Relaxed crystal structures

GaCrGeS5 (P3m1), relaxed in r2SCAN+rVV10:
{"group": "P3m1", "cell": {"a": 3.485, "c": 14.144}, "sites": [["Ga", "1a", 0, 0, 0], ["Cr", "1b", "1/3", "2/3", 0.3813], ["Ge", "1b", "1/3", "2/3", 0.7639], ["S", "1a", 0, 0, 0.2911], ["S", "1a", 0, 0, 0.6724], ["S", "1b", "1/3", "2/3", 0.0803], ["S", "1c", "2/3", "1/3", 0.4719], ["S", "1c", "2/3", "1/3", 0.8768]]}

GaCrGeS5 (P-1), relaxed in r2SCAN+rVV10:
{"group": "P-1", "cell": {"a": 7.884, "b": 7.291, "c": 11.676, "alpha": 91.22, "beta": 100.99, "gamma": 76.72}, "sites": [["Cr", "2i", 0.8958, 0.9051, 0.1058], ["Cr", "2i", 0.8973, 0.4038, 0.1038], ["Ga", "2i", 0.4431, 0.7658, 0.1753], ["Ga", "2i", 0.4397, 0.2712, 0.1746], ["Ge", "2i", 0.2386, 0.5761, 0.3655], ["Ge", "2i", 0.9369, 0.1572, 0.4155], ["S", "2i", 0.1753, 0.833, 0.0366], ["S", "2i", 0.1755, 0.3319, 0.0348], ["S", "2i", 0.973, 0.6379, 0.2386], ["S", "2i", 0.9974, 0.1366, 0.2333], ["S", "2i", 0.3977, 0.5235, 0.8553], ["S", "2i", 0.3973, 0.0208, 0.8471], ["S", "2i", 0.3819, 0.7973, 0.3534], ["S", "2i", 0.3764, 0.2801, 0.3527], ["S", "2i", 0.2113, 0.5567, 0.5526], ["S", "2i", 0.1861, 0.0753, 0.5495]]}

GaCrGeS5 (Pnma), relaxed in r2SCAN+rVV10:
{"group": "Pnma", "cell": {"a": 16.759, "b": 3.528, "c": 11.911}, "sites": [["Cr", "4c", 0.0526, 0.25, 0.1176], ["Ga", "4c", 0.1344, 0.75, 0.3069], ["Ge", "4c", 0.3365, 0.75, 0.305], ["S", "4c", 0.9523, 0.75, 0.0915], ["S", "4c", 0.1479, 0.75, 0.117], ["S", "4c", 0.0486, 0.25, 0.3222], ["S", "4c", 0.2388, 0.75, 0.4245], ["S", "4c", 0.3395, 0.25, 0.1882]]}

GaCrGeS5 (Pmn21), relaxed in r2SCAN+rVV10:
{"group": "Pmn2_1", "cell": {"a": 3.525, "b": 33.437, "c": 11.848}, "sites": [["Ga", "2a", 0, 0.9958, 0.297], ["S", "2a", 0, 0.9068, 0.0976], ["S", "2a", 0, 0.0052, 0.1082], ["Cr", "2a", 0, 0.8987, 0.8927], ["S", "2a", 0, 0.8998, 0.6852], ["Cr", "2a", 0, 0.0437, 0.6111], ["S", "2a", 0, 0.0461, 0.8191], ["Ga", "2a", 0, 0.1423, 0.2071], ["S", "2a", 0, 0.0513, 0.407], ["S", "2a", 0, 0.1501, 0.3968], ["Ga", "2a", 0, 0.2906, 0.3056], ["S", "2a", 0, 0.1983, 0.0985], ["S", "2a", 0, 0.2962, 0.1136], ["Cr", "2a", 0, 0.1912, 0.8939], ["S", "2a", 0, 0.1892, 0.6865], ["Cr", "2a", 0, 0.7515, 0.618], ["S", "2a", 0, 0.7529, 0.8226], ["Ga", "2a", 0, 0.8522, 0.2108], ["S", "2a", 0, 0.758, 0.4081], ["S", "2a", 0, 0.8575, 0.4013], ["S", "2a", 0, 0.3443, 0.4171], ["S", "2a", 0, 0.4465, 0.4009], ["S", "2a", 0, 0.549, 0.3981], ["S", "2a", 0, 0.6513, 0.4032], ["Ge", "2a", 0, 0.3921, 0.2902], ["Ge", "2a", 0, 0.4967, 0.2792], ["Ge", "2a", 0, 0.6003, 0.2796], ["Ge", "2a", 0, 0.7037, 0.2904], ["S", "2a", 0, 0.6111, 0.672], ["S", "2a", 0, 0.5033, 0.6615], ["S", "2a", 0, 0.3974, 0.6626], ["S", "2a", 0, 0.2908, 0.6743]]}

GaCrGeS5 (P-1), relaxed in r2SCAN+rVV10:
{"group": "P-1", "cell": {"a": 6.238, "b": 9.414, "c": 11.939, "alpha": 89.82, "beta": 89.71, "gamma": 70.91}, "sites": [["Cr", "2i", 0.406, 0.201, 0.0012], ["Cr", "2i", 0.7793, 0.4021, -0.0008], ["S", "2i", 0.6699, -0.0011, 0.0998], ["S", "2i", 0.0636, 0.1967, 0.1031], ["S", "2i", 0.466, 0.399, 0.1058], ["S", "2i", 0.8681, 0.5996, 0.1044], ["S", "2i", 0.265, 0.8029, 0.1021], ["Ga", "2i", 0.6657, 0.0126, 0.2832], ["Ge", "2i", 0.0523, 0.2126, 0.2857], ["Ge", "2i", 0.8602, 0.5949, 0.2933], ["Ga", "2i", 0.2889, 0.7906, 0.286], ["S", "2i", 0.3274, 0.0109, 0.3661], ["S", "2i", 0.7402, 0.2037, 0.3669], ["S", "2i", 0.1384, 0.4037, 0.3621], ["S", "2i", 0.5439, 0.601, 0.3749], ["S", "2i", 0.939, 0.7969, 0.3626]]}

GaCrGeS5 (P-1), relaxed in r2SCAN+rVV10:
{"group": "P-1", "cell": {"a": 6.22, "b": 9.378, "c": 12.257, "alpha": 76.77, "beta": 99.32, "gamma": 70.59}, "sites": [["Cr", "2i", 0.4051, 0.1921, 0.0004], ["Cr", "2i", 0.8033, 0.3937, -0.0014], ["S", "2i", 0.7095, 0.9486, 0.1225], ["S", "2i", 0.1355, 0.165, 0.1198], ["S", "2i", 0.5272, 0.3523, 0.1076], ["S", "2i", 0.9204, 0.5557, 0.1091], ["S", "2i", 0.3494, 0.7396, 0.1184], ["Ge", "2i", 0.085, 0.9323, 0.1656], ["Ga", "2i", 0.6228, 0.2661, 0.3144], ["Ga", "2i", 0.041, 0.4828, 0.3182], ["S", "2i", 0.202, 0.8513, 0.3602], ["S", "2i", 0.571, 0.0403, 0.372], ["S", "2i", 1.0082, 0.238, 0.3799], ["S", "2i", 0.408, 0.4584, 0.3718], ["S", "2i", 0.7643, 0.6507, 0.3738], ["Ge", "2i", 0.8926, 0.827, 0.4164]]}

GaCrGeS5 (P2/c), relaxed in r2SCAN+rVV10:
{"group": "P2/c", "cell": {"a": 11.964, "b": 17.822, "c": 6.208, "beta": 89.53}, "sites": [["Cr", "2e", 0, 0.941, 0.25], ["Cr", "2e", 0, 0.1541, 0.25], ["Cr", "2e", 0, 0.5504, 0.25], ["Cr", "2e", 0, 0.7517, 0.25], ["S", "4g", 0.1032, 0.9496, 0.915], ["S", "4g", 0.1044, 0.1512, 0.9189], ["S", "4g", 0.1005, 0.3495, 0.9183], ["S", "4g", 0.1015, 0.551, 0.9138], ["S", "4g", 0.1046, 0.7466, 0.9114], ["Ge", "4g", 0.2919, 0.9496, 0.921], ["Ga", "4g", 0.2833, 0.3444, 0.9183], ["Ga", "4g", 0.2844, 0.5484, 0.9148], ["Ge", "4g", 0.288, 0.7558, 0.8991], ["S", "4g", 0.3602, 0.9506, 0.5867], ["S", "4g", 0.3648, 0.1493, 0.5808], ["S", "4g", 0.3664, 0.3454, 0.5758], ["S", "4g", 0.3703, 0.5515, 0.579], ["S", "4g", 0.3641, 0.7546, 0.5784]]}

GaCrGeS5 (P1), relaxed in r2SCAN+rVV10:
{"group": "P1", "cell": {"a": 6.202, "b": 6.221, "c": 14.828, "alpha": 89.82, "beta": 90.33, "gamma": 119.91}, "sites": [["Cr", "1a", 0, 0, 0], ["Cr", "1a", 0.342, 0.6889, 0.0002], ["Cr", "1a", 0.6576, 0.3156, 0.0001], ["S", "1a", 0.3317, 0.0024, 0.0862], ["S", "1a", 0.0049, 0.3378, 0.085], ["S", "1a", 0.6672, 0.6642, 0.0849], ["Ga", "1a", -0.0226, 0.3109, 0.2357], ["Ga", "1a", 0.6669, 0.6904, 0.2357], ["S", "1a", 0.6596, 0.0006, 0.3014], ["S", "1a", 0.0233, 0.6854, 0.2855], ["S", "1a", 0.3385, 0.3162, 0.2861], ["Ge", "1a", -0.0036, 0.6671, 0.4392], ["Ge", "1a", 0.33, 0.3346, 0.4399], ["S", "1a", 0.3216, 0.0004, 0.4977], ["S", "1a", 0.0028, 0.3408, 0.4964], ["S", "1a", 0.6637, 0.6613, 0.4964], ["S", "1a", 0.6675, 0.0015, 0.9169], ["S", "1a", -0.0038, 0.6659, 0.918], ["S", "1a", 0.3317, 0.3366, 0.9164], ["Ga", "1a", -0.0027, 0.669, 0.7595], ["Ge", "1a", 0.3299, 0.3341, 0.7573], ["S", "1a", -0.0133, 0.008, 0.712], ["S", "1a", 0.3452, 0.6764, 0.7118], ["S", "1a", 0.6574, 0.3199, 0.7119]]}

GaCrGeS5 (P1), relaxed in r2SCAN+rVV10:
{"group": "P1", "cell": {"a": 12.412, "b": 6.219, "c": 14.929, "alpha": 89.58, "beta": 90.48, "gamma": 119.94}, "sites": [["Cr", "1a", 0, 0, 0], ["Cr", "1a", 0.5009, -0.0024, 0], ["Cr", "1a", 0.1744, 0.6878, 0.0003], ["Cr", "1a", 0.6724, 0.6861, 0.0001], ["Cr", "1a", 0.3316, 0.3146, 0], ["Cr", "1a", 0.8297, 0.3121, 0.0002], ["S", "1a", 0.167, -0.0005, 0.0834], ["S", "1a", 0.6672, 0, 0.0843], ["S", "1a", 0.0042, 0.3354, 0.083], ["S", "1a", 0.5046, 0.3364, 0.0837], ["S", "1a", 0.335, 0.661, 0.0839], ["S", "1a", 0.8348, 0.6607, 0.0828], ["Ga", "1a", 0.9912, 0.3143, 0.2366], ["Ga", "1a", 0.4919, 0.3114, 0.2357], ["Ga", "1a", 0.3319, 0.6822, 0.2364], ["Ga", "1a", 0.8386, 0.6853, 0.2358], ["S", "1a", 0.3258, -0.001, 0.2924], ["S", "1a", 0.8253, -0.0049, 0.2912], ["S", "1a", 0.0132, 0.6829, 0.282], ["S", "1a", 0.5117, 0.6839, 0.2828], ["S", "1a", 0.1687, 0.3118, 0.2849], ["S", "1a", 0.67, 0.3141, 0.2842], ["Ga", "1a", 1.002, 0.6641, 0.4387], ["Ge", "1a", 0.4996, 0.6651, 0.4369], ["Ge", "1a", 0.1652, 0.3229, 0.4417], ["Ge", "1a", 0.6693, 0.3397, 0.4387], ["S", "1a", 0.1713, 0.0015, 0.494], ["S", "1a", 0.6645, -0.0013, 0.4918], ["S", "1a", 0.0019, 0.3248, 0.4926], ["S", "1a", 0.4985, 0.33, 0.4888], ["S", "1a", 0.3344, 0.6684, 0.4882], ["S", "1a", 0.8315, 0.6626, 0.4922], ["S", "1a", 0.3357, 0.0007, 0.9163], ["S", "1a", 0.8347, 0.0003, 0.9163], ["S", "1a", 1.0003, 0.6657, 0.9168], ["S", "1a", 0.4997, 0.6653, 0.9177], ["S", "1a", 0.1676, 0.3353, 0.9164], ["S", "1a", 0.6671, 0.3352, 0.916], ["Ge", "1a", 0.9991, 0.6669, 0.7639], ["Ga", "1a", 0.5011, 0.6724, 0.7621], ["Ge", "1a", 0.1682, 0.3309, 0.7626], ["Ge", "1a", 0.6642, 0.3387, 0.7608], ["S", "1a", 0.996, -0.0005, 0.7131], ["S", "1a", 0.5, 0.0116, 0.7091], ["S", "1a", 0.1659, 0.667, 0.7119], ["S", "1a", 0.6724, 0.6764, 0.7106], ["S", "1a", 0.33, 0.3305, 0.7094], ["S", "1a", 0.8333, 0.3309, 0.7136]]}

GaCrGeS5 (Cmc21), relaxed in r2SCAN+rVV10:
{"group": "Cmc2_1", "cell": {"a": 3.538, "b": 11.931, "c": 17.166}, "sites": [["Cr", "4a", 0, -0.0026, 0], ["S", "4a", 0, 0.919, 0.1321], ["S", "4a", 0, 0.0704, 0.8606], ["S", "4a", 0, 0.6262, 0.032], ["S", "4a", 0, 0.3648, 0.9603], ["Ga", "4a", 0, 0.5378, 0.1482], ["Ge", "4a", 0, 0.4488, 0.8468], ["S", "4a", 0, 0.6615, 0.2475]]}

GaCrGeS5 (P-1), relaxed in r2SCAN+rVV10:
{"group": "P-1", "cell": {"a": 7.025, "b": 7.081, "c": 15.075, "alpha": 89.99, "beta": 77.74, "gamma": 75.65}, "sites": [["Ga", "2i", 0.1845, 0.4551, 0.139], ["Ga", "2i", 0.2804, 0.931, 0.3468], ["Cr", "2i", 0.0002, 0.7528, 0.4999], ["Cr", "2i", 0.0008, 0.2529, 0.9998], ["Ge", "2i", 0.1753, 0.9565, 0.1392], ["Ge", "2i", 0.2873, 0.429, 0.3498], ["S", "2i", 0.037, 0.7439, 0.8323], ["S", "2i", 0.0387, 0.2375, 0.8319], ["S", "2i", 0.0459, 0.4889, 0.6066], ["S", "2i", 0.0565, 0.986, 0.6027], ["S", "2i", 0.2508, 0.4392, 0.9863], ["S", "2i", 0.2532, 0.9368, 0.9892], ["S", "2i", 0.3642, 0.1626, 0.4301], ["S", "2i", 0.3649, 0.6576, 0.4295], ["S", "2i", 0.4358, 0.8928, 0.2007], ["S", "2i", 0.4433, 0.3914, 0.2079]]}
